Relaxed structures from a DFT study of CH2CHCHCH2 adsorbed on Ir(111)

They can include metastable forms and reference structures, such as a clean host or a free molecule. Learned potentials proposed many of the starting structures, and made any amorphous part.

A slab (C4H6Ir96), relaxed in rev-vdW-DF2 with the first 64 atoms held:
106
Lattice="10.9144 0 0 -5.4572 9.4522 0 0 0 27.5" pbc="T T F"
Ir 1.364 0.788 6
Ir 4.093 0.788 6
Ir 6.822 0.788 6
Ir 9.55 0.788 6
Ir 0 3.151 6
Ir 2.729 3.151 6
Ir 5.457 3.151 6
Ir 8.186 3.151 6
Ir -1.364 5.514 6
Ir 1.364 5.514 6
Ir 4.093 5.514 6
Ir 6.822 5.514 6
Ir -2.729 7.877 6
Ir 0 7.877 6
Ir 2.729 7.877 6
Ir 5.457 7.877 6
Ir 0 0 8.228
Ir 2.729 0 8.228
Ir 5.457 0 8.228
Ir 8.186 0 8.228
Ir -1.364 2.363 8.228
Ir 1.364 2.363 8.228
Ir 4.093 2.363 8.228
Ir 6.822 2.363 8.228
Ir -2.729 4.726 8.228
Ir 0 4.726 8.228
Ir 2.729 4.726 8.228
Ir 5.457 4.726 8.228
Ir -4.093 7.089 8.228
Ir -1.364 7.089 8.228
Ir 1.364 7.089 8.228
Ir 4.093 7.089 8.228
Ir 0 1.575 10.456
Ir 2.729 1.575 10.456
Ir 5.457 1.575 10.456
Ir 8.186 1.575 10.456
Ir -1.364 3.938 10.456
Ir 1.364 3.938 10.456
Ir 4.093 3.938 10.456
Ir 6.822 3.938 10.456
Ir -2.729 6.301 10.456
Ir 0 6.301 10.456
Ir 2.729 6.301 10.456
Ir 5.457 6.301 10.456
Ir -4.093 8.665 10.456
Ir -1.364 8.665 10.456
Ir 1.364 8.665 10.456
Ir 4.093 8.665 10.456
Ir 1.364 0.788 12.684
Ir 4.093 0.788 12.684
Ir 6.822 0.788 12.684
Ir 9.55 0.788 12.684
Ir 0 3.151 12.684
Ir 2.729 3.151 12.684
Ir 5.457 3.151 12.684
Ir 8.186 3.151 12.684
Ir -1.364 5.514 12.684
Ir 1.364 5.514 12.684
Ir 4.093 5.514 12.684
Ir 6.822 5.514 12.684
Ir -2.729 7.877 12.684
Ir 0 7.877 12.684
Ir 2.729 7.877 12.684
Ir 5.457 7.877 12.684
Ir 6.834 2.349 14.912
Ir 9.544 2.345 14.911
Ir 1.37 2.36 14.896
Ir 4.108 2.36 14.904
Ir 0.008 4.721 14.898
Ir 2.738 4.736 14.906
Ir 5.459 4.727 14.904
Ir 8.19 4.717 14.893
Ir -1.354 7.09 14.894
Ir 1.383 7.09 14.915
Ir 4.082 7.096 14.928
Ir 6.817 7.09 14.898
Ir 0.017 9.446 14.906
Ir 2.728 9.446 14.927
Ir 5.447 9.445 14.899
Ir -2.722 9.451 14.901
Ir 0.052 1.583 17.063
Ir 2.75 1.571 17.081
Ir 5.465 1.568 17.076
Ir -1.349 3.944 17.076
Ir 1.377 3.924 17.072
Ir 4.115 3.924 17.079
Ir 6.835 3.942 17.079
Ir -2.72 6.295 17.077
Ir -0.024 6.281 17.069
Ir 5.491 6.289 17.084
Ir -4.071 8.657 17.079
Ir -1.359 8.654 17.076
Ir 8.213 1.596 17.177
Ir 2.734 6.272 17.166
Ir 1.362 8.628 17.167
Ir 4.131 8.685 17.158
C 8.538 1.095 19.225
C 2.464 6.749 19.229
C 2.172 8.207 19.16
C 3.37 9.087 19.166
H 9.365 1.692 19.631
H 1.642 6.15 19.64
H 7.593 1.347 19.731
H 3.416 6.504 19.725
H 1.314 8.561 19.76
H 4.218 8.733 19.779

A slab (C4H6Ir96), relaxed in rev-vdW-DF2 with the first 64 atoms held:
106
Lattice="10.9144 0 0 -5.4572 9.4522 0 0 0 27.5" pbc="T T F"
Ir 1.364 0.788 6
Ir 4.093 0.788 6
Ir 6.822 0.788 6
Ir 9.55 0.788 6
Ir 0 3.151 6
Ir 2.729 3.151 6
Ir 5.457 3.151 6
Ir 8.186 3.151 6
Ir -1.364 5.514 6
Ir 1.364 5.514 6
Ir 4.093 5.514 6
Ir 6.822 5.514 6
Ir -2.729 7.877 6
Ir 0 7.877 6
Ir 2.729 7.877 6
Ir 5.457 7.877 6
Ir 0 0 8.228
Ir 2.729 0 8.228
Ir 5.457 0 8.228
Ir 8.186 0 8.228
Ir -1.364 2.363 8.228
Ir 1.364 2.363 8.228
Ir 4.093 2.363 8.228
Ir 6.822 2.363 8.228
Ir -2.729 4.726 8.228
Ir 0 4.726 8.228
Ir 2.729 4.726 8.228
Ir 5.457 4.726 8.228
Ir -4.093 7.089 8.228
Ir -1.364 7.089 8.228
Ir 1.364 7.089 8.228
Ir 4.093 7.089 8.228
Ir 0 1.575 10.456
Ir 2.729 1.575 10.456
Ir 5.457 1.575 10.456
Ir 8.186 1.575 10.456
Ir -1.364 3.938 10.456
Ir 1.364 3.938 10.456
Ir 4.093 3.938 10.456
Ir 6.822 3.938 10.456
Ir -2.729 6.301 10.456
Ir 0 6.301 10.456
Ir 2.729 6.301 10.456
Ir 5.457 6.301 10.456
Ir -4.093 8.665 10.456
Ir -1.364 8.665 10.456
Ir 1.364 8.665 10.456
Ir 4.093 8.665 10.456
Ir 1.364 0.788 12.684
Ir 4.093 0.788 12.684
Ir 6.822 0.788 12.684
Ir 9.55 0.788 12.684
Ir 0 3.151 12.684
Ir 2.729 3.151 12.684
Ir 5.457 3.151 12.684
Ir 8.186 3.151 12.684
Ir -1.364 5.514 12.684
Ir 1.364 5.514 12.684
Ir 4.093 5.514 12.684
Ir 6.822 5.514 12.684
Ir -2.729 7.877 12.684
Ir 0 7.877 12.684
Ir 2.729 7.877 12.684
Ir 5.457 7.877 12.684
Ir 2.726 0.007 14.894
Ir -1.352 2.365 14.896
Ir 1.374 2.386 14.921
Ir 4.09 2.378 14.907
Ir 6.821 2.362 14.893
Ir 0.026 4.715 14.918
Ir 2.737 4.725 14.941
Ir 5.445 4.716 14.913
Ir 8.188 4.721 14.902
Ir -1.358 7.078 14.898
Ir 1.379 7.069 14.91
Ir 4.085 7.072 14.916
Ir 6.811 7.077 14.896
Ir -5.456 9.449 14.899
Ir 0 9.448 14.897
Ir 2.732 9.443 14.893
Ir 2.729 1.519 17.052
Ir 5.48 1.548 17.07
Ir -0.006 1.563 17.08
Ir 8.197 1.566 17.078
Ir -1.368 3.921 17.079
Ir 6.846 3.926 17.077
Ir -2.736 6.296 17.08
Ir -0.042 6.311 17.054
Ir 5.472 6.296 17.076
Ir -4.09 8.646 17.079
Ir -1.363 8.653 17.074
Ir 1.364 8.681 17.068
Ir 4.105 8.672 17.079
Ir 4.136 3.899 17.172
Ir 2.721 6.337 17.169
Ir 1.384 3.934 17.276
C 3.744 3.607 19.243
C 2.264 6.145 19.241
C 2.262 3.619 19.327
C 1.543 4.85 19.328
H 4.175 2.658 19.582
H 1.65 6.989 19.577
H 1.763 2.735 19.736
H 0.529 4.851 19.739
H 4.228 4.445 19.766
H 3.231 6.155 19.764

A slab (C4H6Ir96), relaxed in rev-vdW-DF2 with the first 64 atoms held:
106
Lattice="10.9144 0 0 -5.4572 9.4522 0 0 0 27.5" pbc="T T F"
Ir 1.364 0.788 6
Ir 4.093 0.788 6
Ir 6.822 0.788 6
Ir 9.55 0.788 6
Ir 0 3.151 6
Ir 2.729 3.151 6
Ir 5.457 3.151 6
Ir 8.186 3.151 6
Ir -1.364 5.514 6
Ir 1.364 5.514 6
Ir 4.093 5.514 6
Ir 6.822 5.514 6
Ir -2.729 7.877 6
Ir 0 7.877 6
Ir 2.729 7.877 6
Ir 5.457 7.877 6
Ir 0 0 8.228
Ir 2.729 0 8.228
Ir 5.457 0 8.228
Ir 8.186 0 8.228
Ir -1.364 2.363 8.228
Ir 1.364 2.363 8.228
Ir 4.093 2.363 8.228
Ir 6.822 2.363 8.228
Ir -2.729 4.726 8.228
Ir 0 4.726 8.228
Ir 2.729 4.726 8.228
Ir 5.457 4.726 8.228
Ir -4.093 7.089 8.228
Ir -1.364 7.089 8.228
Ir 1.364 7.089 8.228
Ir 4.093 7.089 8.228
Ir 0 1.575 10.456
Ir 2.729 1.575 10.456
Ir 5.457 1.575 10.456
Ir 8.186 1.575 10.456
Ir -1.364 3.938 10.456
Ir 1.364 3.938 10.456
Ir 4.093 3.938 10.456
Ir 6.822 3.938 10.456
Ir -2.729 6.301 10.456
Ir 0 6.301 10.456
Ir 2.729 6.301 10.456
Ir 5.457 6.301 10.456
Ir -4.093 8.665 10.456
Ir -1.364 8.665 10.456
Ir 1.364 8.665 10.456
Ir 4.093 8.665 10.456
Ir 1.364 0.788 12.684
Ir 4.093 0.788 12.684
Ir 6.822 0.788 12.684
Ir 9.55 0.788 12.684
Ir 0 3.151 12.684
Ir 2.729 3.151 12.684
Ir 5.457 3.151 12.684
Ir 8.186 3.151 12.684
Ir -1.364 5.514 12.684
Ir 1.364 5.514 12.684
Ir 4.093 5.514 12.684
Ir 6.822 5.514 12.684
Ir -2.729 7.877 12.684
Ir 0 7.877 12.684
Ir 2.729 7.877 12.684
Ir 5.457 7.877 12.684
Ir 5.481 0.009 14.931
Ir 8.192 0.004 14.925
Ir 1.361 2.35 14.902
Ir 6.822 2.347 14.913
Ir 9.544 2.346 14.906
Ir 4.103 2.353 14.912
Ir 0.004 4.72 14.899
Ir 2.732 4.724 14.896
Ir 5.459 4.721 14.899
Ir 8.191 4.716 14.894
Ir -4.091 7.089 14.893
Ir -1.35 7.095 14.897
Ir 1.377 7.1 14.903
Ir 4.094 7.103 14.909
Ir -2.72 9.45 14.904
Ir 5.447 9.445 14.91
Ir 0.013 1.571 17.075
Ir 2.724 1.563 17.079
Ir -1.354 3.937 17.077
Ir 1.367 3.923 17.081
Ir 4.094 3.937 17.074
Ir 6.833 3.969 17.066
Ir -2.713 6.298 17.079
Ir 0.002 6.287 17.079
Ir 2.736 6.254 17.063
Ir 5.478 6.285 17.076
Ir -1.369 8.643 17.082
Ir -4.074 8.653 17.078
Ir 5.451 1.586 17.172
Ir 8.172 1.598 17.164
Ir 1.386 8.621 17.159
Ir 4.121 8.631 17.176
C 7.421 1.104 19.163
C 6.013 1.579 19.23
C 3.537 8.601 19.227
C 2.128 9.078 19.164
H 5.904 2.591 19.64
H 3.641 7.587 19.633
H 5.326 0.878 19.728
H 4.225 9.297 19.733
H 8.159 1.667 19.764
H 1.396 8.519 19.773

A slab (C4H6Ir96), relaxed in rev-vdW-DF2 with the first 64 atoms held:
106
Lattice="10.9144 0 0 -5.4572 9.4522 0 0 0 27.5" pbc="T T F"
Ir 1.364 0.788 6
Ir 4.093 0.788 6
Ir 6.822 0.788 6
Ir 9.55 0.788 6
Ir 0 3.151 6
Ir 2.729 3.151 6
Ir 5.457 3.151 6
Ir 8.186 3.151 6
Ir -1.364 5.514 6
Ir 1.364 5.514 6
Ir 4.093 5.514 6
Ir 6.822 5.514 6
Ir -2.729 7.877 6
Ir 0 7.877 6
Ir 2.729 7.877 6
Ir 5.457 7.877 6
Ir 0 0 8.228
Ir 2.729 0 8.228
Ir 5.457 0 8.228
Ir 8.186 0 8.228
Ir -1.364 2.363 8.228
Ir 1.364 2.363 8.228
Ir 4.093 2.363 8.228
Ir 6.822 2.363 8.228
Ir -2.729 4.726 8.228
Ir 0 4.726 8.228
Ir 2.729 4.726 8.228
Ir 5.457 4.726 8.228
Ir -4.093 7.089 8.228
Ir -1.364 7.089 8.228
Ir 1.364 7.089 8.228
Ir 4.093 7.089 8.228
Ir 0 1.575 10.456
Ir 2.729 1.575 10.456
Ir 5.457 1.575 10.456
Ir 8.186 1.575 10.456
Ir -1.364 3.938 10.456
Ir 1.364 3.938 10.456
Ir 4.093 3.938 10.456
Ir 6.822 3.938 10.456
Ir -2.729 6.301 10.456
Ir 0 6.301 10.456
Ir 2.729 6.301 10.456
Ir 5.457 6.301 10.456
Ir -4.093 8.665 10.456
Ir -1.364 8.665 10.456
Ir 1.364 8.665 10.456
Ir 4.093 8.665 10.456
Ir 1.364 0.788 12.684
Ir 4.093 0.788 12.684
Ir 6.822 0.788 12.684
Ir 9.55 0.788 12.684
Ir 0 3.151 12.684
Ir 2.729 3.151 12.684
Ir 5.457 3.151 12.684
Ir 8.186 3.151 12.684
Ir -1.364 5.514 12.684
Ir 1.364 5.514 12.684
Ir 4.093 5.514 12.684
Ir 6.822 5.514 12.684
Ir -2.729 7.877 12.684
Ir 0 7.877 12.684
Ir 2.729 7.877 12.684
Ir 5.457 7.877 12.684
Ir -1.358 2.355 14.895
Ir 1.373 2.364 14.89
Ir 4.099 2.362 14.903
Ir 6.831 2.352 14.893
Ir -2.721 4.721 14.895
Ir 0.017 4.728 14.893
Ir 2.734 4.749 14.929
Ir 5.459 4.727 14.891
Ir -1.345 7.087 14.896
Ir 1.38 7.099 14.939
Ir 4.077 7.079 14.921
Ir 6.822 7.085 14.898
Ir -2.718 9.449 14.895
Ir 0.019 9.44 14.914
Ir 2.719 9.43 14.923
Ir 5.454 9.442 14.899
Ir 0.023 1.565 17.084
Ir 2.738 1.565 17.078
Ir 5.47 1.592 17.066
Ir 8.21 1.593 17.07
Ir -1.348 3.925 17.084
Ir 1.365 3.909 17.071
Ir 4.126 3.901 17.069
Ir 6.844 3.931 17.08
Ir -2.711 6.288 17.078
Ir -0.025 6.268 17.063
Ir 5.508 6.292 17.068
Ir -4.072 8.656 17.079
Ir -1.378 8.653 17.065
Ir 4.143 8.681 17.062
Ir 2.771 6.236 17.308
Ir 1.367 8.7 17.297
C 2.097 6.748 19.332
C 2.034 8.214 19.326
C 3.328 6.038 19.407
C 0.8 8.922 19.397
H 1.166 6.223 19.576
H 4.247 6.585 19.638
H -0.117 8.375 19.636
H 2.963 8.741 19.574
H 6.265 0.512 19.723
H 3.317 4.999 19.744

A slab (C4H6Ir96), relaxed in rev-vdW-DF2 with the first 64 atoms held:
106
Lattice="10.9144 0 0 -5.4572 9.4522 0 0 0 27.5" pbc="T T F"
Ir 1.364 0.788 6
Ir 4.093 0.788 6
Ir 6.822 0.788 6
Ir 9.55 0.788 6
Ir 0 3.151 6
Ir 2.729 3.151 6
Ir 5.457 3.151 6
Ir 8.186 3.151 6
Ir -1.364 5.514 6
Ir 1.364 5.514 6
Ir 4.093 5.514 6
Ir 6.822 5.514 6
Ir -2.729 7.877 6
Ir 0 7.877 6
Ir 2.729 7.877 6
Ir 5.457 7.877 6
Ir 0 0 8.228
Ir 2.729 0 8.228
Ir 5.457 0 8.228
Ir 8.186 0 8.228
Ir -1.364 2.363 8.228
Ir 1.364 2.363 8.228
Ir 4.093 2.363 8.228
Ir 6.822 2.363 8.228
Ir -2.729 4.726 8.228
Ir 0 4.726 8.228
Ir 2.729 4.726 8.228
Ir 5.457 4.726 8.228
Ir -4.093 7.089 8.228
Ir -1.364 7.089 8.228
Ir 1.364 7.089 8.228
Ir 4.093 7.089 8.228
Ir 0 1.575 10.456
Ir 2.729 1.575 10.456
Ir 5.457 1.575 10.456
Ir 8.186 1.575 10.456
Ir -1.364 3.938 10.456
Ir 1.364 3.938 10.456
Ir 4.093 3.938 10.456
Ir 6.822 3.938 10.456
Ir -2.729 6.301 10.456
Ir 0 6.301 10.456
Ir 2.729 6.301 10.456
Ir 5.457 6.301 10.456
Ir -4.093 8.665 10.456
Ir -1.364 8.665 10.456
Ir 1.364 8.665 10.456
Ir 4.093 8.665 10.456
Ir 1.364 0.788 12.684
Ir 4.093 0.788 12.684
Ir 6.822 0.788 12.684
Ir 9.55 0.788 12.684
Ir 0 3.151 12.684
Ir 2.729 3.151 12.684
Ir 5.457 3.151 12.684
Ir 8.186 3.151 12.684
Ir -1.364 5.514 12.684
Ir 1.364 5.514 12.684
Ir 4.093 5.514 12.684
Ir 6.822 5.514 12.684
Ir -2.729 7.877 12.684
Ir 0 7.877 12.684
Ir 2.729 7.877 12.684
Ir 5.457 7.877 12.684
Ir 5.465 0.004 14.935
Ir 1.376 2.349 14.904
Ir 6.806 2.34 14.931
Ir 9.542 2.349 14.897
Ir 4.107 2.351 14.914
Ir -2.725 4.723 14.897
Ir 0.002 4.729 14.891
Ir 2.729 4.725 14.897
Ir 5.464 4.718 14.89
Ir -4.083 7.091 14.895
Ir -1.351 7.108 14.911
Ir 1.366 7.105 14.907
Ir 4.094 7.09 14.894
Ir -2.705 9.449 14.91
Ir 2.713 9.445 14.908
Ir 5.46 9.444 14.903
Ir 0.005 1.566 17.08
Ir 2.7 1.587 17.067
Ir 8.219 1.565 17.071
Ir -1.356 3.92 17.079
Ir 1.367 3.928 17.077
Ir 4.091 3.967 17.067
Ir 6.847 3.964 17.07
Ir 0.008 6.247 17.056
Ir -2.725 6.295 17.079
Ir 2.753 6.281 17.075
Ir 5.473 6.298 17.077
Ir -4.089 8.649 17.08
Ir 4.112 8.655 17.081
Ir 5.462 1.631 17.241
Ir -1.341 8.63 17.169
Ir 1.398 8.612 17.181
C 0.761 8.398 19.209
C -0.644 8.908 19.207
C 4.65 0.914 19.275
C 5.712 1.857 19.383
H 3.633 1.272 19.482
H 0.814 7.345 19.519
H 6.707 1.522 19.685
H 5.461 2.868 19.712
H -1.38 8.344 19.798
H 1.475 8.984 19.808
